Relaxed structures from a DFT study of these cases:
- MoOCl4 adsorbed on a full inhibitor layer of butylphosphonic acid (bound by BuPO3H2 → PC4H10O3* + ½ H2; 5.4 per nm²) on bare W(110)
- the reaction MoOCl4 → MoOCl3* + Cl* at a full inhibitor layer of butylphosphonic acid (bound by BuPO3H2 → PC4H10O3* + ½ H2; 5.4 per nm²) on bare W(110)
- the reaction [C4H10O3P]H* + MoOCl4 → [C4H10O3P]MoOCl3* + HCl at a full inhibitor layer of butylphosphonic acid (bound by BuPO3H2 → PC4H10O3* + ½ H2; 5.4 per nm²) on bare W(110)
- MoOCl4 adsorbed on a full inhibitor layer of butylphosphonic acid (bound by BuPO3H2 → PC4H10O3* + ½ H2; 5.4 per nm²), less one molecule per cell, on bare W(110)
- the reaction MoOCl4 → MoOCl3* + Cl* at a full inhibitor layer of butylphosphonic acid (bound by BuPO3H2 → PC4H10O3* + ½ H2; 5.4 per nm²), less one molecule per cell, on bare W(110)
- the reaction [C4H10O3P]* + MoOCl4 → Cl* + [C4H10O3P]MoOCl3* at a full inhibitor layer of butylphosphonic acid (bound by BuPO3H2 → PC4H10O3* + ½ H2; 5.4 per nm²), less one molecule per cell, on bare W(110)

They can include metastable forms and reference structures, such as a clean host or a free molecule. Learned potentials proposed many of the starting structures, and made any amorphous part.

A slab (C32Cl4H80MoO25P8W84), relaxed in r2SCAN+rVV10 with the first 42 atoms held:
234
Lattice="12.9382 0 0 -5.9863 11.47 0 0 0 32.5" pbc="T T F"
W 3.862 0.273 6
W 11.586 0.819 6
W 6.373 1.365 6
W 1.159 1.912 6
W 8.883 2.458 6
W 3.669 3.004 6
W -1.545 3.55 6
W 6.179 4.096 6
W 0.965 4.643 6
W 8.69 5.189 6
W 3.476 5.735 6
W -1.738 6.281 6
W 5.986 6.827 6
W 0.772 7.374 6
W 8.497 7.92 6
W 3.283 8.466 6
W -1.931 9.012 6
W 5.793 9.558 6
W 0.579 10.104 6
W -4.635 10.651 6
W 3.09 11.197 6
W 0 0 8.235
W 7.724 0.546 8.235
W 2.51 1.092 8.235
W 10.235 1.639 8.235
W 5.021 2.185 8.235
W -0.193 2.731 8.235
W 7.531 3.277 8.235
W 2.317 3.823 8.235
W 10.042 4.37 8.235
W 4.828 4.916 8.235
W -0.386 5.462 8.235
W 7.338 6.008 8.235
W 2.124 6.554 8.235
W -3.09 7.101 8.235
W 4.635 7.647 8.235
W -0.579 8.193 8.235
W 7.145 8.739 8.235
W 1.931 9.285 8.235
W -3.283 9.832 8.235
W 4.441 10.378 8.235
W -0.772 10.924 8.235
W -1.731 6.281 10.436
W 8.48 7.913 10.436
W -1.936 9.021 10.43
W 0.587 10.102 10.447
W 3.853 0.292 10.47
W 11.59 0.819 10.468
W 6.378 1.37 10.472
W 1.163 1.904 10.473
W 8.9 2.458 10.465
W 3.661 3.008 10.501
W -1.55 3.533 10.472
W 6.174 4.099 10.472
W 0.98 4.647 10.478
W 8.687 5.179 10.477
W 3.48 5.73 10.48
W 5.974 6.817 10.473
W 0.788 7.388 10.451
W 3.28 8.456 10.473
W 5.782 9.557 10.484
W -4.644 10.664 10.47
W 3.099 11.199 10.482
W 7.72 0.548 12.634
W -0.205 2.694 12.61
W -0.375 5.491 12.556
W -3.084 7.134 12.588
W -0.593 8.172 12.632
W 7.119 8.729 12.649
W -3.293 9.806 12.576
W 4.453 10.356 12.638
W -0.769 10.912 12.602
W 0.019 0.057 12.697
W 10.246 1.631 12.731
W 5.044 2.172 12.693
W 7.559 3.283 12.655
W 2.342 3.795 12.704
W 9.984 4.388 12.69
W 7.344 6.016 12.684
W 2.069 6.554 12.684
W 4.598 7.622 12.696
W 1.944 9.319 12.7
W 2.562 1.048 12.774
W 4.827 4.917 12.751
Cl -0.572 4.171 14.558
O 7.565 3.174 14.716
O -3.096 7.223 14.691
O -0.507 8.086 14.684
O 7.11 8.831 14.725
O -0.863 10.83 14.681
O 10.222 1.577 14.815
O 5.204 2.161 14.805
O 9.705 4.744 14.849
O 4.944 5.07 14.819
O 7.569 6.084 14.782
O 1.604 6.688 14.758
O 1.776 9.214 14.801
O 2.877 0.616 14.86
O 4.556 7.541 14.855
O -3.146 9.673 14.859
O 6.908 11.372 14.88
H -2.965 8.676 15.023
H 6.593 0.02 15.11
O 7.299 0.725 15.098
P 0.929 8.01 15.236
H 4.539 9.043 15.218
O 4.866 10.006 15.221
P 6.616 2.183 15.35
P 9.013 6.057 15.274
P -2.259 10.918 15.322
Cl 2.317 3.479 15.352
P 6.457 10.012 15.416
P 4.596 6.255 15.715
H -0.351 1.115 15.79
H 2.482 6.129 15.849
H 10.02 3.947 15.889
P 10.595 1.896 16.231
O -0.753 1.825 16.402
O 3.26 6.098 16.489
O 10.207 3.298 16.712
H 6.682 6.628 16.663
H 8.743 0.734 16.951
H 6.347 3.684 16.986
C 9.224 6.364 17.043
C 0.74 7.956 17.019
H -0.747 10.678 17.045
C 6.673 2.643 17.073
C 5.721 6.363 17.09
H -2.624 6.478 17.123
H 8.827 7.383 17.147
C 6.959 9.812 17.123
H -4.96 10.203 17.059
C -1.832 10.82 17.069
H -0.247 8.394 17.196
H 7.049 8.732 17.243
H 4.177 11.255 17.22
C 9.761 0.788 17.349
H 7.737 2.693 17.325
H 0.659 6.898 17.286
H 3.971 0.354 17.442
Mo 0.932 3.212 17.38
O -0.032 4.617 17.366
H 5.793 5.336 17.454
H 1.967 9.671 17.478
Cl 1.714 1.006 17.823
H 2.722 8.12 17.818
H 4.806 2.014 17.928
H 4.807 8.16 17.895
C 1.78 8.668 17.879
H -1.992 8.821 17.901
H -3.495 9.704 17.949
H 7.697 5.167 18.027
C -2.418 9.816 18.065
H 12.219 0.051 18.207
H 6.147 0.906 18.25
C 5.872 1.963 18.166
C 8.719 5.498 18.196
H 9.33 4.601 18.277
C 5.343 7.277 18.258
C 6.28 10.44 18.332
H 5.258 10.068 18.438
Cl 2.79 3.969 18.673
H -1.019 5 18.685
H 6.272 7.65 18.69
C 9.758 1.232 18.812
H 9.328 2.238 18.888
H 3.55 6.393 19.034
H 10.783 1.315 19.182
H 7.95 0.163 19.26
O -0.152 2.709 19.28
C 1.322 8.764 19.335
H 5.763 3.697 19.403
C 4.551 6.635 19.382
H 8.21 7.199 19.413
H 0.488 9.469 19.399
C 6.106 2.662 19.499
C 8.796 6.278 19.503
H -0.013 7.054 19.499
C -2.114 10.298 19.484
H -4.869 10.53 19.5
H -1.069 10.621 19.527
O -1.284 4.944 19.642
H 5.01 5.675 19.643
C 7.053 10.152 19.616
H 3.428 10.737 19.572
C 8.962 0.259 19.669
H 7.183 2.714 19.697
H -3.108 6.59 19.667
H -2.703 11.201 19.668
H 1.673 6.673 19.795
H 7.131 9.072 19.777
C 0.907 7.435 19.943
H 2.125 9.196 19.934
P -0.435 3.784 20.292
H 1.649 4.276 20.289
H -1.754 8.375 20.423
H 4.121 8.517 20.369
H 4.314 1.952 20.473
H 7.252 5.22 20.605
C 4.504 7.523 20.616
H -3.413 8.951 20.583
C -2.368 9.266 20.57
H 12.335 0.419 20.668
C 5.389 1.997 20.662
C 8.311 5.476 20.7
H 5.75 0.977 20.816
H 8.87 4.54 20.788
C 6.415 10.811 20.827
O 0.88 4.364 20.923
H 0.731 7.524 21.017
H 5.5 7.657 21.047
H 5.408 10.427 21.007
C 8.884 0.638 21.14
H 10.679 2.711 21.247
H 8.435 1.626 21.273
H 3.856 7.103 21.388
H 9.875 0.651 21.596
H 5.547 2.549 21.591
H 8.438 6.031 21.632
H -2.13 9.674 21.555
C -1.425 3.267 21.681
H 7.003 10.639 21.732
H 2.288 11.393 21.697
H -1.854 4.174 22.12
H 0.122 1.861 22.271
C -0.675 2.446 22.74
H 11.571 1.718 23.175
H 0.593 4.042 23.419
C -0.082 3.301 23.855
H -0.889 3.86 24.342
H 1.477 1.907 24.419
C 0.658 2.46 24.884
H -0.009 1.731 25.351
H 1.082 3.079 25.676

A slab (C28Cl4H70MoO22P7W84), relaxed in r2SCAN+rVV10 with the first 42 atoms held:
216
Lattice="12.9382 0 0 -5.9863 11.47 0 0 0 30" pbc="T T F"
W 3.862 0.273 6
W 11.586 0.819 6
W 6.373 1.365 6
W 1.159 1.912 6
W 8.883 2.458 6
W 3.669 3.004 6
W -1.545 3.55 6
W 6.179 4.096 6
W 0.965 4.643 6
W 8.69 5.189 6
W 3.476 5.735 6
W -1.738 6.281 6
W 5.986 6.827 6
W 0.772 7.374 6
W 8.497 7.92 6
W 3.283 8.466 6
W -1.931 9.012 6
W 5.793 9.558 6
W 0.579 10.104 6
W -4.635 10.651 6
W 3.09 11.197 6
W 0 0 8.235
W 7.724 0.546 8.235
W 2.51 1.092 8.235
W 10.235 1.639 8.235
W 5.021 2.185 8.235
W -0.193 2.731 8.235
W 7.531 3.277 8.235
W 2.317 3.823 8.235
W 10.042 4.37 8.235
W 4.828 4.916 8.235
W -0.386 5.462 8.235
W 7.338 6.008 8.235
W 2.124 6.554 8.235
W -3.09 7.101 8.235
W 4.635 7.647 8.235
W -0.579 8.193 8.235
W 7.145 8.739 8.235
W 1.931 9.285 8.235
W -3.283 9.832 8.235
W 4.441 10.378 8.235
W -0.772 10.924 8.235
W -1.54 3.55 10.43
W 3.863 0.283 10.473
W 11.586 0.825 10.466
W 6.369 1.367 10.483
W 1.155 1.91 10.47
W 8.894 2.459 10.455
W 3.667 3.013 10.488
W 6.182 4.1 10.475
W 0.972 4.64 10.479
W 8.693 5.192 10.472
W 3.482 5.736 10.479
W -1.726 6.285 10.454
W 5.981 6.82 10.485
W 0.786 7.396 10.465
W 8.489 7.908 10.458
W 3.286 8.459 10.475
W -1.934 9.018 10.452
W 5.787 9.549 10.486
W 0.57 10.104 10.464
W -4.647 10.653 10.46
W 3.074 11.183 10.452
W 7.722 0.545 12.639
W 10.238 1.636 12.559
W 7.571 3.269 12.64
W 10.066 4.372 12.635
W -0.399 5.453 12.553
W -3.046 7.12 12.649
W -3.316 9.81 12.591
W 4.439 10.37 12.648
W 0.003 0.027 12.676
W 2.537 1.068 12.664
W 5.05 2.196 12.705
W -0.219 2.731 12.698
W 2.328 3.83 12.661
W 4.846 4.909 12.743
W 7.385 6.002 12.692
W 2.066 6.569 12.678
W 4.606 7.611 12.702
W -0.582 8.191 12.682
W 7.121 8.723 12.691
W 1.939 9.33 12.685
W -0.795 10.929 12.664
O 2.737 0.859 14.833
O -0.207 2.698 14.806
O 7.646 3.168 14.775
O 5.005 5.038 14.799
O 7.65 5.997 14.813
O -2.997 7.106 14.816
O -0.439 8.167 14.789
O 6.992 8.863 14.836
O 1.866 9.276 14.779
O -3.296 9.834 14.848
O 6.867 11.403 14.762
O 5.259 2.229 14.89
O 9.777 4.575 14.922
O 1.652 6.759 14.865
O 4.534 7.505 14.87
O 4.719 10.108 14.888
O -1.022 10.947 14.854
O 2.235 3.485 15.043
H 9.081 3.86 15.035
H 2.696 2.607 15.1
H -2.991 8.931 15.115
H 4.333 9.212 15.082
H 6.634 0.039 15.218
O 7.329 0.739 15.167
P 1.002 8.132 15.306
P 6.301 10.121 15.332
P -2.456 11.128 15.342
P 6.671 2.195 15.433
H 0.845 5.621 15.417
P 9.068 5.986 15.353
P 0.761 3.417 15.696
P 4.696 6.223 15.714
H 2.616 6.195 15.908
O 0.373 4.893 15.952
O 3.373 5.951 16.512
H 11.466 0.849 16.724
H 6.577 5.534 16.863
H 6.477 7.265 16.876
C 5.893 6.358 17.047
H 1.038 1.549 17.058
C 9.129 5.91 17.137
C 1.032 8.199 17.101
H -1.75 9.056 17.102
C 6.182 10.303 17.099
C -2.546 11.089 17.112
H 4.219 11.188 17.145
C 6.81 2.585 17.179
H -2.025 4.697 17.217
H 2.39 9.855 17.238
C 0.882 2.612 17.268
H 7.891 2.708 17.328
H 6.364 3.582 17.268
H 2.475 0.034 17.412
C 11.228 0.015 17.396
H 8.416 5.134 17.429
H 3.173 8.289 17.366
H 0.152 8.767 17.408
H 4.199 0.321 17.459
H 8.74 6.849 17.543
H 0.897 7.181 17.482
H 7.184 10.478 17.502
H -1.738 6.387 17.561
H 5.816 9.383 17.566
H -0.117 2.69 17.714
H 2.933 3.113 17.742
C -2.443 5.567 17.734
C 2.292 8.858 17.678
C -2.326 9.716 17.762
H -3.297 9.235 17.918
H 6.649 0.657 18.145
H 5.171 1.625 18.192
C 1.941 3.19 18.207
C 6.26 1.676 18.268
H 1.758 4.261 18.346
H 10.279 2.37 18.437
H 4.645 5.429 18.543
C 5.339 6.273 18.471
H 4.751 7.166 18.703
C 11.28 0.481 18.839
H -0.622 10.318 18.907
H 9.212 1.063 18.964
H 12.269 0.886 19.072
C 10.199 1.511 19.115
C -1.613 9.889 19.098
C -2.565 5.267 19.226
H 7.103 5.293 19.229
C 2.272 8.968 19.203
H -0.996 7.824 19.306
H 2.183 1.426 19.43
H -0.886 3.906 19.383
H 9.629 4.473 19.366
C 6.433 6.111 19.523
H 3.204 9.448 19.522
H 1.463 9.643 19.506
H 5.162 11.101 19.512
C 1.937 2.487 19.559
H 2.857 6.91 19.599
H 7.05 7.016 19.57
C 6.608 2.209 19.657
H 7.682 2.408 19.711
H -0.469 5.591 19.698
O -4.814 10.33 19.659
H -2.154 10.63 19.694
H 6.117 3.178 19.788
C -1.243 4.833 19.84
H -2.959 6.142 19.75
H 1.129 7.206 19.779
C 2.118 7.639 19.934
C -1.49 8.604 19.89
H 0.926 2.504 19.977
H 10.249 1.881 20.14
H 3.92 3.119 20.152
H -2.475 8.241 20.185
C 2.9 3.128 20.544
H 6.738 0.311 20.696
H 5.13 1.038 20.743
H 2.629 4.17 20.735
C 6.199 1.259 20.772
H -0.919 8.756 20.808
H -1.336 4.651 20.911
H 5.274 4.891 20.893
C 5.855 5.817 20.9
H 2.247 7.773 21.009
H 5.2 6.624 21.225
Cl 5.609 9.317 21.297
Mo -5.142 10.207 21.293
H 2.899 2.593 21.494
H 6.645 5.722 21.646
H 6.419 1.686 21.751
Cl -0.141 0.724 21.994
Cl 8.471 8.097 22.009
Cl -3.165 11.02 22.24

A slab (C28Cl4H70MoO22P7W84), relaxed in r2SCAN+rVV10 with the first 42 atoms held:
216
Lattice="12.9382 0 0 -5.9863 11.47 0 0 0 30" pbc="T T F"
W 3.862 0.273 6
W 11.586 0.819 6
W 6.373 1.365 6
W 1.159 1.912 6
W 8.883 2.458 6
W 3.669 3.004 6
W -1.545 3.55 6
W 6.179 4.096 6
W 0.965 4.643 6
W 8.69 5.189 6
W 3.476 5.735 6
W -1.738 6.281 6
W 5.986 6.827 6
W 0.772 7.374 6
W 8.497 7.92 6
W 3.283 8.466 6
W -1.931 9.012 6
W 5.793 9.558 6
W 0.579 10.104 6
W -4.635 10.651 6
W 3.09 11.197 6
W 0 0 8.235
W 7.724 0.546 8.235
W 2.51 1.092 8.235
W 10.235 1.639 8.235
W 5.021 2.185 8.235
W -0.193 2.731 8.235
W 7.531 3.277 8.235
W 2.317 3.823 8.235
W 10.042 4.37 8.235
W 4.828 4.916 8.235
W -0.386 5.462 8.235
W 7.338 6.008 8.235
W 2.124 6.554 8.235
W -3.09 7.101 8.235
W 4.635 7.647 8.235
W -0.579 8.193 8.235
W 7.145 8.739 8.235
W 1.931 9.285 8.235
W -3.283 9.832 8.235
W 4.441 10.378 8.235
W -0.772 10.924 8.235
W -1.54 3.548 10.436
W 3.079 11.182 10.447
W 3.86 0.283 10.475
W 11.587 0.829 10.467
W 6.369 1.366 10.478
W 1.153 1.914 10.476
W 8.894 2.459 10.462
W 3.664 3.01 10.48
W 6.184 4.099 10.479
W 0.97 4.64 10.479
W 8.694 5.189 10.475
W 3.482 5.736 10.479
W -1.728 6.283 10.455
W 5.982 6.819 10.48
W 0.785 7.394 10.461
W 8.489 7.906 10.457
W 3.284 8.459 10.473
W -1.936 9.018 10.453
W 5.788 9.55 10.482
W 0.573 10.106 10.465
W -4.645 10.657 10.464
W -0.4 5.452 12.549
W 7.725 0.548 12.638
W 10.248 1.641 12.566
W -3.053 7.112 12.648
W -3.319 9.804 12.595
W 4.434 10.374 12.64
W 0.004 0.027 12.676
W 2.539 1.073 12.696
W 5.049 2.186 12.687
W -0.202 2.733 12.719
W 7.578 3.273 12.653
W 2.34 3.834 12.659
W 10.066 4.365 12.652
W 4.863 4.903 12.724
W 7.385 6 12.698
W 2.058 6.579 12.673
W 4.597 7.613 12.687
W -0.588 8.194 12.671
W 7.113 8.717 12.68
W 1.93 9.332 12.681
W -0.8 10.922 12.664
O 6.869 11.371 14.743
O 2.718 0.813 14.795
O 5.263 2.156 14.804
O -0.043 2.714 14.848
O 7.621 3.13 14.838
O 5.107 5.027 14.824
O 7.633 6 14.826
O -3.001 7.093 14.806
O 4.473 7.494 14.84
O -0.487 8.183 14.775
O 6.961 8.832 14.81
O 1.813 9.319 14.816
O -1.018 10.935 14.835
O 1.61 6.795 14.883
O -3.281 9.804 14.873
O 4.706 10.123 14.897
O 7.428 0.689 14.972
O 2.271 3.69 14.978
O 9.76 4.574 14.958
H 9.078 3.853 15.086
H -2.942 8.908 15.118
H 4.286 9.249 15.097
H 0.945 11.34 15.181
P 0.944 8.162 15.312
P 6.295 10.097 15.323
P -2.449 11.124 15.332
P 6.662 2.076 15.374
P 9.051 5.992 15.362
H 2.905 4.281 15.46
H 0.713 5.649 15.511
P 0.868 3.487 15.743
P 4.687 6.22 15.67
H 2.569 6.269 15.816
O 0.345 4.915 16.093
O 3.309 5.788 16.337
H 9.946 0.32 16.595
H 12.391 0.886 16.777
H 6.612 7.051 16.751
H 1.344 1.63 17.038
H 10.701 2.648 17.058
C 9.103 5.985 17.144
C 5.663 6.647 17.101
C 0.906 8.164 17.103
C 6.272 10.242 17.091
C -2.51 11.153 17.113
C 6.58 2.134 17.165
H -1.94 4.946 17.179
H -1.728 9.12 17.212
C 1.185 2.68 17.285
H 2.521 0.122 17.403
H 4.25 0.388 17.436
H 5.567 2.463 17.417
H 0.618 7.153 17.414
H 3.063 8.14 17.367
H 0.087 8.82 17.403
C 11.916 0.213 17.489
C 10.438 0.556 17.546
H 7.246 2.951 17.457
H 8.412 5.199 17.467
H 8.685 6.931 17.501
H 5.101 7.487 17.529
H 5.572 9.53 17.534
H 7.267 9.969 17.453
H 3.286 3.086 17.551
H -1.832 6.632 17.625
H 6.337 0.037 17.69
H 7.99 0.599 17.698
C -2.447 5.733 17.741
H 2.309 9.694 17.655
H 6.483 4.791 17.812
C 2.185 8.619 17.812
C -2.347 9.798 17.811
C 10.283 2.037 17.866
H 0.254 2.732 17.86
H -3.33 9.325 17.89
C 6.973 0.888 17.96
H 9.241 2.333 18.001
C 2.348 3.242 18.1
H 2.239 4.323 18.218
C 5.835 5.587 18.184
H 3.983 11.416 18.324
H 4.872 5.114 18.406
H 12.349 0.411 18.47
H 10.809 2.281 18.793
H 1.664 6.173 19.11
H -0.721 10.319 19.11
H -0.667 4.224 19.247
C -2.534 5.326 19.208
H 7.295 6.8 19.212
C -1.757 9.975 19.207
H 9.765 4.44 19.285
H 3.381 6.529 19.294
C 2.131 8.294 19.305
H 2.558 1.5 19.356
C 6.878 1.181 19.459
C 2.426 2.581 19.472
C 6.415 6.195 19.46
O -4.772 10.556 19.462
H 7.316 2.169 19.644
C 2.38 6.827 19.614
H -1.274 7.893 19.552
H 5.822 1.266 19.741
H 1.15 8.588 19.695
H -2.298 10.773 19.724
H 4.51 3.066 19.815
C -1.171 5.015 19.81
H -0.521 5.892 19.8
H -3.032 6.11 19.787
H 2.868 8.901 19.831
H 5.698 6.906 19.883
H 1.469 2.702 19.989
C -1.809 8.71 20.042
H 8.633 0.07 20.101
H 7.531 4.451 20.108
H -2.843 8.397 20.203
H 1.138 10.639 20.236
C 7.571 0.157 20.342
C 3.546 3.156 20.322
Cl 5.267 9.724 20.43
H 3.38 4.217 20.525
C 6.794 5.156 20.503
H 2.3 6.634 20.685
H 5.926 4.581 20.829
H -1.257 4.677 20.843
H -1.363 8.865 21.026
Mo -5.517 10.585 20.954
Cl 12.312 1.18 21.156
H 3.617 2.635 21.277
H 7.499 0.437 21.393
H 7.229 5.634 21.381
Cl 7.815 8.533 21.973
Cl 2.155 0.005 22.293

A slab (C28H70O21P7W84), relaxed in r2SCAN+rVV10 with the first 42 atoms held:
210
Lattice="12.9382 0 0 -5.9863 11.47 0 0 0 30" pbc="T T F"
W 3.862 0.273 6
W 11.586 0.819 6
W 6.373 1.365 6
W 1.159 1.912 6
W 8.883 2.458 6
W 3.669 3.004 6
W -1.545 3.55 6
W 6.179 4.096 6
W 0.965 4.643 6
W 8.69 5.189 6
W 3.476 5.735 6
W -1.738 6.281 6
W 5.986 6.827 6
W 0.772 7.374 6
W 8.497 7.92 6
W 3.283 8.466 6
W -1.931 9.012 6
W 5.793 9.558 6
W 0.579 10.104 6
W -4.635 10.651 6
W 3.09 11.197 6
W 0 0 8.235
W 7.724 0.546 8.235
W 2.51 1.092 8.235
W 10.235 1.639 8.235
W 5.021 2.185 8.235
W -0.193 2.731 8.235
W 7.531 3.277 8.235
W 2.317 3.823 8.235
W 10.042 4.37 8.235
W 4.828 4.916 8.235
W -0.386 5.462 8.235
W 7.338 6.008 8.235
W 2.124 6.554 8.235
W -3.09 7.101 8.235
W 4.635 7.647 8.235
W -0.579 8.193 8.235
W 7.145 8.739 8.235
W 1.931 9.285 8.235
W -3.283 9.832 8.235
W 4.441 10.378 8.235
W -0.772 10.924 8.235
W -1.54 3.548 10.438
W 3.862 0.282 10.475
W 11.588 0.827 10.472
W 6.371 1.366 10.478
W 1.153 1.911 10.476
W 8.894 2.459 10.461
W 3.664 3.008 10.48
W 6.183 4.099 10.478
W 0.97 4.64 10.476
W 8.693 5.189 10.474
W 3.481 5.736 10.479
W -1.729 6.284 10.454
W 5.982 6.821 10.481
W 0.784 7.394 10.462
W 8.488 7.908 10.459
W 3.284 8.461 10.475
W -1.936 9.017 10.455
W 5.788 9.552 10.485
W 0.572 10.105 10.469
W -4.646 10.657 10.468
W 3.081 11.182 10.452
W -0.4 5.453 12.55
W 7.73 0.55 12.637
W 10.248 1.64 12.57
W 7.575 3.274 12.646
W 2.336 3.831 12.649
W 10.068 4.367 12.647
W -3.057 7.11 12.643
W -3.315 9.808 12.594
W 4.439 10.379 12.648
W 0.004 0.026 12.685
W 2.54 1.074 12.691
W 5.051 2.185 12.686
W -0.204 2.732 12.71
W 4.859 4.903 12.713
W 7.379 5.999 12.694
W 2.058 6.575 12.666
W 4.6 7.617 12.676
W -0.589 8.19 12.674
W 7.114 8.72 12.681
W 1.929 9.33 12.678
W -0.798 10.921 12.659
O 2.716 0.827 14.802
O 5.255 2.163 14.827
O 5.088 5.009 14.847
O -3.004 7.103 14.822
O -0.495 8.173 14.82
O 6.979 8.819 14.843
O 1.812 9.33 14.829
O 6.877 11.388 14.813
O -0.066 2.709 14.875
O 7.63 3.142 14.865
O 7.617 5.994 14.857
O 1.62 6.799 14.904
O 4.476 7.499 14.868
O -3.277 9.797 14.897
O -1.01 10.938 14.919
O 7.417 0.683 15.01
O 2.27 3.675 15.004
O 9.761 4.572 14.98
O 4.72 10.106 14.971
H 9.06 3.858 15.069
H -2.889 8.906 15.082
H 4.344 9.193 15.09
H 0.853 11.367 15.133
P 9.047 5.992 15.342
P 0.946 8.171 15.306
P 6.314 10.088 15.328
P -2.46 11.13 15.324
P 6.664 2.082 15.359
H 2.897 4.291 15.46
H 0.734 5.701 15.466
P 0.845 3.527 15.717
P 4.674 6.211 15.665
H 2.558 6.284 15.82
O 0.333 4.962 16.043
O 3.3 5.803 16.363
H 6.595 7.058 16.738
H 9.975 0.171 16.826
H 12.396 0.815 16.982
H -1.756 5.311 17.031
H 1.314 1.717 17.089
C 9.133 5.987 17.134
C 5.669 6.613 17.099
C 0.988 8.17 17.112
H 3.146 8.233 17.124
C 6.339 10.155 17.129
C -2.711 11.222 17.107
H 2.214 0.012 17.174
C 6.569 2.135 17.157
C 1.107 2.765 17.304
H 6.007 0.05 17.426
H 10.548 2.499 17.386
H 5.63 2.652 17.378
H 0.782 7.146 17.44
H 2.381 9.762 17.445
H 7.354 9.868 17.423
H 3.828 0.62 17.48
H 7.375 2.786 17.507
H 8.586 5.099 17.469
H 8.59 6.857 17.512
H 0.159 8.786 17.468
H -2.961 9.119 17.497
H 5.668 9.389 17.527
H -1.929 6.947 17.602
H 5.09 7.408 17.584
C 11.965 0.076 17.658
H 3.176 3.223 17.693
H 6.596 4.769 17.656
C -2.373 5.948 17.668
C 2.316 8.694 17.667
C 10.474 0.368 17.781
H 0.142 2.805 17.82
H 7.655 0.419 17.879
C 6.633 0.808 17.911
H -1.403 9.744 17.995
C -2.469 9.985 17.957
C 5.91 5.492 18.098
C 10.249 1.819 18.192
C 2.202 3.369 18.176
H 2.069 4.45 18.263
H 4.977 4.948 18.292
H 9.203 2.022 18.43
H 4.04 11.162 18.521
H 12.434 0.224 18.639
H -0.202 4.933 19.016
H 3.459 6.51 19.002
H 10.838 2.07 19.08
H 10.264 4.399 19.116
C -2.306 5.43 19.1
H 7.29 6.713 19.208
C 2.504 8.456 19.164
H 1.74 6.428 19.342
H -4.054 10.472 19.321
C 6.188 1.008 19.357
H 5.125 1.28 19.36
C 6.472 6.016 19.418
C -3.001 10.169 19.375
H 2.38 1.654 19.46
H 3.395 9.006 19.492
C 2.213 2.733 19.561
C 2.65 6.991 19.554
C -0.893 5.485 19.66
H -2.984 6.001 19.744
H -0.536 6.517 19.706
H 1.662 8.889 19.71
H 6.719 1.871 19.774
H 7.755 4.323 19.846
H -3.422 8.087 19.754
H -0.072 10.382 19.837
H 5.699 6.604 19.926
H -2.474 11.001 19.855
H 1.22 2.844 20.013
H 4.258 3.264 20.022
C -2.874 8.911 20.218
C 0.428 11.265 20.242
C 6.975 4.912 20.337
H -1.831 8.596 20.31
H 1.493 11.035 20.318
C 3.267 3.342 20.473
H 6.169 4.229 20.614
H 3.068 4.402 20.646
H 2.854 6.891 20.622
H -0.832 5.064 20.666
H -3.273 9.051 21.224
H 7.399 5.317 21.258
H 0.045 11.428 21.252
H 3.303 2.841 21.443
